Relaxed structures from a DFT study of an O vacancy holding one H in amorphous In-Ga oxide (In:Ga = 3:1)

They can include metastable forms and reference structures, such as a clean host or a free molecule. Learned potentials proposed many of the starting structures, and made any amorphous part.

A periodic cell (Ga18HIn54O107, charge +1), relaxed in r2SCAN:
180
Lattice="13.2593 0 0 0 13.2593 0 0 0 13.2593" pbc="T T T"
O 6.999 9.14 0.016
In 4.909 10.475 0.033
O 9.75 12.443 0.132
In 3.507 7.004 0.23
O 1.623 7.76 0.181
In 4.337 1.319 0.34
O 2.104 2.309 0.294
Ga 5.407 4.554 0.373
O 0.231 0.019 0.535
In 8.467 10.64 0.489
O 0.272 4.76 0.786
O 11.454 6.819 0.834
In 11.582 11.45 0.848
Ga 1.975 4.032 0.876
O 7.234 4.159 0.922
O 5.333 6.307 0.954
Ga 1.539 11.96 1.026
O 10.304 9.739 1.067
O 10.131 4.5 1.203
O 8.725 6.77 1.236
O 3.149 13.102 1.249
O 4.806 3.119 1.427
In 6.817 7.66 1.414
O 0.171 10.636 1.421
O 5.971 0.558 1.526
O 11.711 2.126 1.555
O 8.657 1.168 1.859
In 6.909 2.361 2.115
Ga 8.468 5.054 2.096
O 4.717 10.513 2.061
In 12.039 5.151 2.289
In 10.388 8.055 2.299
O 7.804 11.291 2.347
In 12.902 0.669 2.47
O 2.601 4.582 2.53
O 3.36 7.261 2.568
H 4.165 6.711 2.675
In 5.883 12.122 2.802
O 11.237 12.523 2.76
In 10.16 2.5 2.858
Ga 2.844 0.219 3.022
O 1.278 12.446 2.963
O 8.422 3.567 3.248
O 0.234 6.459 3.182
In 8.978 12.77 3.16
O 6.056 8.206 3.286
Ga 1.971 6.077 3.37
In 4.046 3.337 3.549
In 4.079 9.143 3.518
In 0.184 10.471 3.528
O 2.525 1.899 3.587
O 10.762 6.368 3.606
O 11.783 9.063 3.638
O 11.598 3.77 3.796
O 7.802 5.97 3.781
O 6.045 2.508 3.982
O 8.948 8.517 4.048
O 4.272 12.891 3.999
O 1.991 9.471 4.121
O 5.031 5.051 4.337
O 9.918 1.083 4.424
O 7.042 12.886 4.429
O 12.663 1.117 4.485
Ga 7.325 7.718 4.518
In 6.913 4.239 4.917
In 12.436 7.01 4.916
In 10.352 9.832 4.91
Ga 11.337 12.989 4.882
O 9.633 11.777 4.975
Ga 12.588 2.922 5.077
O 2.405 6.186 5.133
O 4.643 10.275 5.15
O 12.549 11.538 5.133
O 1.096 3.306 5.305
In 9.445 5.996 5.261
Ga 4.277 6.341 5.47
In 5.883 1.113 5.567
Ga 2.298 1.951 5.644
O 4.12 2.357 5.715
In 3.47 11.932 5.683
O 2.014 0.18 5.943
Ga 1.679 9.069 5.917
O 8.769 4.086 5.985
O 13.187 8.593 6.005
In 9.488 2.046 6.2
O 12.947 5.388 6.219
O 7.549 6.902 6.237
In 7.806 11.948 6.185
O 10.827 6.976 6.429
O 11.444 2.914 6.542
O 7.724 0.793 6.745
In 1.615 4.826 6.74
O 1.901 10.843 6.68
O 11.337 0.057 6.8
O 7.225 10.01 6.783
In 0.369 12.497 6.786
O 5.104 12.767 6.765
O 6.396 3.269 6.856
In 5.168 9.374 6.92
O 10.334 9.832 6.943
O 3.031 8.454 7.036
O 3.964 5.371 7.08
O 2.352 2.871 7.547
In 4.457 3.396 7.621
In 11.496 4.977 7.624
In 11.804 8.525 7.798
Ga 7.121 6.968 8.065
In 10.878 11.649 8.066
In 7.939 3.757 8.241
O 8.751 11.912 8.221
O 9.535 2.045 8.327
O 12.922 11.265 8.329
In 11.699 1.65 8.392
O 5.485 7.869 8.354
In 8.588 9.729 8.435
O 0.33 0.697 8.497
O 9.581 4.975 8.483
In 3.429 6.91 8.473
O 4.361 10.575 8.503
Ga 4.659 12.426 8.504
O 1.674 5.751 8.63
O 0.439 8.673 8.642
In 2.085 9.985 8.65
In 8.078 0.663 8.941
O 12.257 3.572 9.02
O 6.767 5.392 8.976
O 11.726 6.668 9.112
O 8.48 7.713 9.128
O 3.056 12.992 9.133
In 2.104 1.61 9.246
O 10.654 9.743 9.394
O 5.987 0.016 9.532
O 4.242 2.714 9.628
O 11.195 13.09 9.745
O 7.185 2.512 9.841
In 0.457 7.023 9.797
O 2.901 8.462 9.982
O 6.996 9.91 9.985
In 9.881 6.161 10.107
O 4.117 5.887 10.173
In 13.182 12.282 10.178
In 4.945 9.009 10.339
O 1.555 10.851 10.491
Ga 5.492 1.673 10.604
Ga 5.901 5.773 10.578
O 1.587 2.974 10.726
In 12.961 3.964 10.867
In 2.904 4.471 10.902
In 6.725 11.746 10.896
O 8.312 13.124 10.908
O 6.232 7.46 11.15
O 1.254 0.287 11.201
O 4.744 11.018 11.241
In 2.994 12.308 11.226
O 0.939 5.636 11.304
In 10.128 12.23 11.326
In 7.995 8.505 11.351
In 11.198 9.289 11.381
O 13.05 8.282 11.543
O 4.132 0.756 11.636
O 8.703 5.317 11.716
O 9.928 7.579 11.738
O 9.202 10.27 11.694
In 7.739 3.452 11.845
O 5.814 4.422 11.813
O 11.967 11.256 11.878
O 12.525 2.237 11.974
O 11.366 4.969 11.954
In 1.827 9.281 11.974
O 6.39 1.803 12.334
O 9.22 2.145 12.431
O 4.031 8.734 12.475
Ga 0.793 1.413 12.591
O 3.276 4.913 13.004
Ga 10.017 6.007 13.018
In 13.219 6.606 12.964
O 2.544 11.045 13.005
O 6.789 11.866 12.976
In 7.954 0.51 13.14
In 10.958 3 13.063

A periodic cell (Ga18HIn54O107, charge +1), relaxed in HSE06:
180
Lattice="13.2593 0 0 0 13.2593 0 0 0 13.2593" pbc="T T T"
O 7.004 9.143 0.02
In 4.884 10.461 0.046
O 1.609 7.756 0.137
O 9.761 12.431 0.118
In 4.329 1.323 0.344
O 2.103 2.335 0.275
In 3.492 7.018 0.258
Ga 5.44 4.562 0.371
O 0.233 0.022 0.541
In 8.456 10.651 0.496
O 0.287 4.798 0.821
O 11.444 6.832 0.834
Ga 1.98 4.049 0.875
O 7.237 4.151 0.94
O 5.326 6.313 0.946
In 11.555 11.402 0.852
Ga 1.528 11.965 1.031
O 10.258 9.74 1.12
O 10.14 4.511 1.214
O 8.713 6.761 1.238
O 3.129 13.123 1.247
O 4.802 3.133 1.401
In 6.819 7.652 1.395
O 0.15 10.654 1.445
O 5.933 0.578 1.546
O 11.674 2.094 1.561
O 8.643 1.151 1.859
In 6.913 2.353 2.112
Ga 8.478 5.044 2.095
O 4.725 10.508 2.068
In 12.036 5.166 2.296
In 10.383 8.044 2.312
O 7.792 11.317 2.342
In 12.857 0.629 2.455
O 2.619 4.588 2.526
O 3.348 7.268 2.572
H 4.148 6.718 2.675
In 5.877 12.136 2.792
O 11.211 12.501 2.754
In 10.16 2.493 2.876
Ga 2.836 0.227 3.022
O 1.27 12.462 2.954
O 8.428 3.551 3.238
O 0.236 6.441 3.22
O 6.071 8.211 3.25
In 8.976 12.768 3.163
Ga 1.973 6.059 3.391
In 4.073 3.348 3.534
In 4.092 9.138 3.539
In 0.172 10.467 3.538
O 2.58 1.91 3.609
O 10.77 6.373 3.619
O 11.757 9.083 3.648
O 11.617 3.762 3.778
O 7.805 5.948 3.789
O 6.055 2.497 3.979
O 4.253 12.86 3.988
O 8.93 8.49 4.058
O 1.985 9.482 4.126
O 9.907 1.077 4.438
O 5.04 5.027 4.358
O 7.03 12.867 4.438
O 12.636 1.112 4.451
Ga 7.296 7.686 4.505
In 6.92 4.221 4.917
In 12.443 6.985 4.941
In 10.309 9.812 4.907
Ga 11.339 12.978 4.889
O 9.633 11.768 4.971
Ga 12.592 2.902 5.062
O 2.421 6.155 5.143
O 12.58 11.558 5.127
O 4.609 10.271 5.171
O 1.09 3.295 5.316
In 9.436 6.011 5.259
Ga 4.3 6.36 5.472
In 5.876 1.086 5.554
Ga 2.321 1.962 5.648
O 4.151 2.329 5.746
In 3.46 11.942 5.686
O 2.01 0.191 5.939
Ga 1.677 9.088 5.919
O 8.789 4.091 5.958
O 13.195 8.572 6.008
In 9.481 2.066 6.194
O 7.561 6.915 6.235
In 7.824 11.962 6.187
O 12.956 5.396 6.271
O 10.828 6.966 6.419
O 11.451 2.9 6.529
O 7.708 0.8 6.741
In 1.627 4.827 6.744
O 1.904 10.854 6.695
O 11.375 0.035 6.804
O 7.214 10.051 6.808
In 0.38 12.506 6.792
O 5.075 12.771 6.771
O 6.416 3.326 6.861
In 5.159 9.383 6.923
O 10.347 9.832 6.934
O 3.966 5.378 7.087
O 2.994 8.48 7.078
O 2.363 2.895 7.533
In 4.472 3.403 7.609
In 11.491 4.951 7.632
In 11.793 8.511 7.772
Ga 7.105 6.98 8.05
In 10.903 11.638 8.071
In 7.934 3.763 8.246
O 8.786 11.925 8.197
O 9.548 2.019 8.302
O 5.48 7.882 8.348
O 12.942 11.29 8.341
In 11.712 1.633 8.372
In 8.581 9.757 8.435
O 0.351 0.716 8.504
O 9.578 4.962 8.472
In 3.428 6.917 8.466
O 4.374 10.572 8.522
Ga 4.66 12.425 8.511
O 1.67 5.778 8.637
O 0.398 8.687 8.662
In 2.07 9.966 8.653
In 8.094 0.657 8.934
O 12.213 3.551 9.034
O 6.801 5.419 8.997
O 11.687 6.669 9.1
O 8.464 7.741 9.1
In 2.146 1.63 9.227
O 3.069 12.997 9.157
O 10.638 9.751 9.378
O 6.008 13.25 9.535
O 4.28 2.614 9.551
O 7.218 2.506 9.828
In 0.408 7.019 9.776
O 11.217 13.069 9.756
O 2.917 8.466 9.991
O 7.011 9.937 10.001
O 4.122 5.848 10.133
In 9.812 6.206 10.053
In 13.204 12.299 10.176
In 4.95 9.036 10.324
O 1.568 10.848 10.49
Ga 5.502 1.644 10.592
Ga 5.894 5.787 10.576
O 1.596 3.012 10.67
In 12.935 3.93 10.864
In 2.796 4.583 10.906
In 6.724 11.759 10.919
O 8.34 13.103 10.888
O 6.231 7.484 11.124
O 1.263 0.284 11.218
In 2.998 12.311 11.233
O 0.877 5.635 11.28
In 11.199 9.274 11.342
O 4.753 11.013 11.273
In 10.142 12.202 11.322
In 7.986 8.532 11.361
O 13.031 8.264 11.531
O 4.162 0.732 11.658
O 8.753 5.282 11.688
O 9.912 7.573 11.708
O 9.22 10.252 11.714
In 7.754 3.44 11.813
O 5.859 4.451 11.822
O 11.96 11.223 11.884
O 12.54 2.24 12.004
O 11.413 4.938 12.027
In 1.837 9.279 11.959
O 6.424 1.795 12.309
O 9.232 2.16 12.441
O 4.025 8.728 12.494
Ga 0.798 1.402 12.609
O 3.237 4.96 12.986
Ga 10.035 5.988 12.998
In 13.202 6.602 12.96
O 2.529 11.043 13.01
O 6.815 11.89 12.981
In 7.993 0.519 13.12
In 10.965 2.999 13.083
